Relaxed structures: P212121 BaGeO3(001) on F-43m GaP(110)

4 cells of BaGeO3(001) on 5 of GaP(110), with [010] along [001]; the film is strained by +4.6% and −4.7% in the plane and +0.4% along its normal. The learned potential PET-MAD placed the film on the substrate, for up to three pairs of terminations. DFT then relaxed up to 6 Å on each side of the interface, with the rest of the substrate held and the rest of the film rigid, and the same atoms of each slab alone.

The interface (24 Ba, 50 Ga, 24 Ge, 72 O and 50 P atoms), relaxed in r2SCAN+rVV10:
220
Lattice="0 5.4344 0 -19.2136 0 0 0 0 50.4" pbc="T T F"
P -15.377 1.202 6.849
P -11.534 1.202 6.849
P -7.692 1.202 6.849
P -3.849 1.202 6.849
P -0.006 1.202 6.849
Ga -17.298 2.338 7.449
Ga -13.455 2.338 7.449
Ga -9.613 2.338 7.449
Ga -5.77 2.338 7.449
Ga -1.927 2.338 7.449
Ga -15.371 0.001 8.898
Ga -11.529 0.001 8.898
Ga -7.686 0.001 8.898
Ga -3.843 0.001 8.898
Ga 0 0.001 8.898
P -17.294 4.078 8.984
P -13.452 4.078 8.984
P -9.609 4.078 8.984
P -5.766 4.078 8.984
P -1.923 4.078 8.984
P -15.371 1.336 10.876
P -11.529 1.336 10.876
P -7.686 1.336 10.876
P -3.843 1.336 10.876
P -0.001 1.336 10.876
Ga -17.291 2.704 10.913
Ga -13.448 2.704 10.913
Ga -9.606 2.704 10.913
Ga -5.763 2.704 10.913
Ga -1.92 2.704 10.913
Ga -15.371 0 12.812
Ga -11.528 0 12.812
Ga -7.685 0 12.812
Ga -3.843 0 12.812
Ga 0 0 12.812
P -17.292 4.076 12.812
P -13.45 4.076 12.812
P -9.607 4.076 12.812
P -5.764 4.076 12.812
P -1.921 4.076 12.812
P -15.371 1.359 14.733
P -11.528 1.359 14.733
P -7.685 1.359 14.733
P -3.843 1.359 14.733
P 0 1.359 14.733
Ga -17.292 2.717 14.733
Ga -13.45 2.717 14.733
Ga -9.607 2.717 14.733
Ga -5.764 2.717 14.733
Ga -1.921 2.717 14.733
Ga -15.371 0 16.654
Ga -11.528 0 16.654
Ga -7.685 0 16.654
Ga -3.843 0 16.654
Ga 0 0 16.654
P -17.292 4.076 16.654
P -13.45 4.076 16.654
P -9.607 4.076 16.654
P -5.764 4.076 16.654
P -1.921 4.076 16.654
P -15.371 1.359 18.576
P -11.528 1.359 18.576
P -7.685 1.359 18.576
P -3.843 1.359 18.576
P 0 1.359 18.576
Ga -17.292 2.717 18.576
Ga -13.45 2.717 18.576
Ga -9.607 2.717 18.576
Ga -5.764 2.717 18.576
Ga -1.921 2.717 18.576
P -9.587 4.077 20.445
Ga -11.534 5.362 20.4
Ga -15.401 0.001 20.513
P -17.303 4.071 20.514
P -13.477 4.069 20.46
P -5.751 4.08 20.498
P -1.921 4.103 20.517
Ga -7.657 5.433 20.496
Ga -3.839 0.05 20.565
Ga -0.002 0.048 20.571
P -11.531 1.327 22.278
Ga -13.461 2.642 22.306
Ga -9.602 2.648 22.282
P -7.7 1.343 22.439
P -15.354 1.322 22.488
P -19.199 1.448 22.535
P -3.867 1.454 22.52
Ga -17.245 2.771 22.488
Ga -5.813 2.786 22.466
Ga -1.926 2.826 22.505
Ga -11.522 4.989 23.707
Ga -7.922 5.263 24.232
P -13.341 3.783 24.322
P -9.69 3.796 24.283
Ga -15.125 5.233 24.306
Ga -3.955 5.369 24.334
P -17.183 4.09 24.416
P -5.893 4.096 24.393
P -1.939 4.175 24.424
Ga -19.125 5.361 24.357
O -8.562 0.605 25.983
O -14.469 0.546 26.085
O -18.903 0.648 26.21
O -4.172 0.661 26.198
Ba -11.452 2.469 26.649
Ba -16.327 2.327 26.825
Ba -6.531 2.258 26.817
Ba -1.837 2.255 26.854
Ge -13.796 5.03 27.385
Ge -8.671 5.004 27.382
O -13.985 3.329 27.544
O -9.11 3.349 27.48
Ge -18.497 5.003 27.518
Ge -3.953 4.996 27.533
O -18.8 3.321 27.586
O -4.277 3.318 27.573
O -11.991 5.284 27.586
O -16.722 5.133 27.847
O -6.941 4.999 27.914
O -2.191 5.08 27.917
O -9.501 0.339 28.78
O -14.3 0.248 28.995
O -19.046 0.231 29.112
O -4.595 0.238 29.087
Ge -11.274 0.309 29.214
Ge -16.063 0.248 29.44
O -11.566 1.991 29.422
Ge -6.368 0.204 29.487
Ge -1.599 0.216 29.518
O -16.38 1.923 29.632
O -6.757 1.868 29.635
O -1.949 1.882 29.712
Ba -13.874 2.998 30.238
Ba -9.083 2.985 30.21
Ba -18.673 2.989 30.311
Ba -4.238 2.975 30.312
O -11.515 4.703 30.56
O -16.307 4.606 30.75
O -6.688 4.57 30.788
O -1.893 4.557 30.802
O -18.807 1.837 32.634
O -14.004 1.837 32.634
O -9.2 1.837 32.634
O -4.397 1.837 32.634
Ba -16.483 0.211 33.137
Ba -11.679 0.211 33.137
Ba -6.876 0.211 33.137
Ba -2.073 0.211 33.137
O -18.814 4.59 33.81
O -14.01 4.59 33.81
O -9.207 4.59 33.81
O -4.403 4.59 33.81
Ge -19.125 2.903 33.942
Ge -14.321 2.903 33.942
Ge -9.518 2.903 33.942
Ge -4.715 2.903 33.942
O -16.109 2.834 34.272
O -11.306 2.834 34.272
O -6.502 2.834 34.272
O -1.699 2.834 34.272
O -18.511 2.356 35.555
O -13.707 2.356 35.555
O -8.904 2.356 35.555
O -4.101 2.356 35.555
Ge -16.724 2.288 35.886
Ge -11.92 2.288 35.886
Ge -7.117 2.288 35.886
Ge -2.313 2.288 35.886
O -16.41 0.602 36.02
O -11.607 0.602 36.02
O -6.803 0.602 36.02
O -2 0.602 36.02
Ba -18.882 4.979 36.691
Ba -14.079 4.979 36.691
Ba -9.275 4.979 36.691
Ba -4.472 4.979 36.691
O -16.407 3.356 37.193
O -11.604 3.356 37.193
O -6.8 3.356 37.193
O -1.997 3.356 37.193
O -18.791 0.614 39.072
O -13.988 0.614 39.072
O -9.184 0.614 39.072
O -4.381 0.614 39.072
Ba -16.25 2.282 39.589
Ba -11.447 2.282 39.589
Ba -6.644 2.282 39.589
Ba -1.84 2.282 39.589
O -18.738 3.332 40.351
O -13.934 3.332 40.351
O -9.131 3.332 40.351
O -4.328 3.332 40.351
Ge -18.425 5.031 40.401
Ge -13.621 5.031 40.401
Ge -8.818 5.031 40.401
Ge -4.014 5.031 40.401
O -16.635 5.111 40.665
O -11.832 5.111 40.665
O -7.028 5.111 40.665
O -2.225 5.111 40.665
O -19.04 0.152 42.003
O -14.237 0.152 42.003
O -9.433 0.152 42.003
O -4.63 0.152 42.003
Ge -16.046 0.148 42.333
Ge -11.243 0.148 42.333
Ge -6.44 0.148 42.333
Ge -1.636 0.148 42.333
O -16.358 1.832 42.455
O -11.555 1.832 42.455
O -6.751 1.832 42.455
O -1.948 1.832 42.455
Ba -18.656 2.947 43.07
Ba -13.853 2.947 43.07
Ba -9.049 2.947 43.07
Ba -4.246 2.947 43.07
O -16.363 4.415 43.522
O -11.56 4.415 43.522
O -6.756 4.415 43.522
O -1.953 4.415 43.522

The strained slab of P212121 BaGeO3(001) alone (24 Ba, 24 Ge and 72 O atoms), relaxed in r2SCAN+rVV10:
120
Lattice="0 5.4344 0 -19.2136 0 0 0 0 30.24" pbc="T T F"
O -18.749 0.777 6.495
O -13.945 0.778 6.495
O -9.142 0.777 6.495
O -4.338 0.778 6.496
Ba -16.233 2.285 6.972
Ba -11.429 2.285 6.971
Ba -6.626 2.285 6.972
Ba -1.823 2.285 6.972
O -18.736 3.378 7.601
O -13.932 3.378 7.601
O -9.129 3.378 7.601
O -4.326 3.378 7.601
Ge -18.428 5.066 7.704
Ge -13.624 5.066 7.704
Ge -8.821 5.066 7.704
Ge -4.018 5.066 7.704
O -16.617 5.075 8.032
O -11.814 5.075 8.032
O -7.01 5.075 8.031
O -2.207 5.074 8.032
O -19.014 0.118 9.365
O -14.21 0.119 9.365
O -9.407 0.118 9.365
O -4.604 0.118 9.365
Ge -16 0.197 9.633
Ge -11.197 0.197 9.633
Ge -6.394 0.197 9.633
Ge -1.59 0.197 9.634
O -16.314 1.895 9.679
O -11.511 1.895 9.679
O -6.707 1.895 9.679
O -1.904 1.895 9.679
Ba -18.623 2.945 10.445
Ba -13.819 2.945 10.445
Ba -9.016 2.945 10.445
Ba -4.213 2.945 10.445
O -16.364 4.611 10.961
O -11.561 4.611 10.961
O -6.758 4.611 10.961
O -1.954 4.611 10.961
O -18.786 1.869 12.843
O -13.982 1.869 12.843
O -9.179 1.869 12.843
O -4.376 1.869 12.843
Ba -16.462 0.242 13.345
Ba -11.658 0.242 13.345
Ba -6.855 0.242 13.345
Ba -2.051 0.242 13.345
O -18.792 4.621 14.018
O -13.989 4.621 14.018
O -9.185 4.621 14.018
O -4.382 4.621 14.018
Ge -19.104 2.935 14.15
Ge -14.3 2.935 14.15
Ge -9.497 2.935 14.15
Ge -4.693 2.935 14.15
O -16.088 2.865 14.481
O -11.284 2.865 14.481
O -6.481 2.865 14.481
O -1.677 2.865 14.481
O -18.489 2.387 15.763
O -13.686 2.387 15.763
O -8.883 2.387 15.763
O -4.079 2.387 15.763
Ge -16.702 2.319 16.094
Ge -11.899 2.319 16.094
Ge -7.096 2.319 16.094
Ge -2.292 2.319 16.094
O -16.389 0.633 16.229
O -11.585 0.633 16.229
O -6.782 0.633 16.229
O -1.978 0.633 16.229
Ba -18.861 5.011 16.899
Ba -14.057 5.011 16.899
Ba -9.254 5.011 16.899
Ba -4.45 5.011 16.899
O -16.386 3.387 17.401
O -11.582 3.387 17.401
O -6.779 3.387 17.401
O -1.976 3.387 17.401
O -18.77 0.645 19.28
O -13.966 0.645 19.28
O -9.163 0.645 19.28
O -4.359 0.645 19.28
Ba -16.229 2.314 19.797
Ba -11.426 2.314 19.797
Ba -6.622 2.314 19.797
Ba -1.819 2.314 19.797
O -18.717 3.364 20.56
O -13.913 3.364 20.56
O -9.11 3.364 20.56
O -4.306 3.364 20.56
Ge -18.403 5.062 20.609
Ge -13.6 5.062 20.609
Ge -8.796 5.062 20.609
Ge -3.993 5.062 20.609
O -16.614 5.143 20.873
O -11.81 5.143 20.873
O -7.007 5.143 20.873
O -2.204 5.143 20.873
O -19.019 0.183 22.212
O -14.215 0.183 22.212
O -9.412 0.183 22.212
O -4.609 0.183 22.212
Ge -16.025 0.179 22.541
Ge -11.222 0.179 22.541
Ge -6.418 0.179 22.541
Ge -1.615 0.179 22.541
O -16.337 1.864 22.664
O -11.533 1.864 22.664
O -6.73 1.864 22.664
O -1.927 1.864 22.664
Ba -18.635 2.979 23.278
Ba -13.832 2.979 23.278
Ba -9.028 2.979 23.278
Ba -4.225 2.979 23.278
O -16.342 4.447 23.73
O -11.538 4.447 23.73
O -6.735 4.447 23.73
O -1.931 4.447 23.73
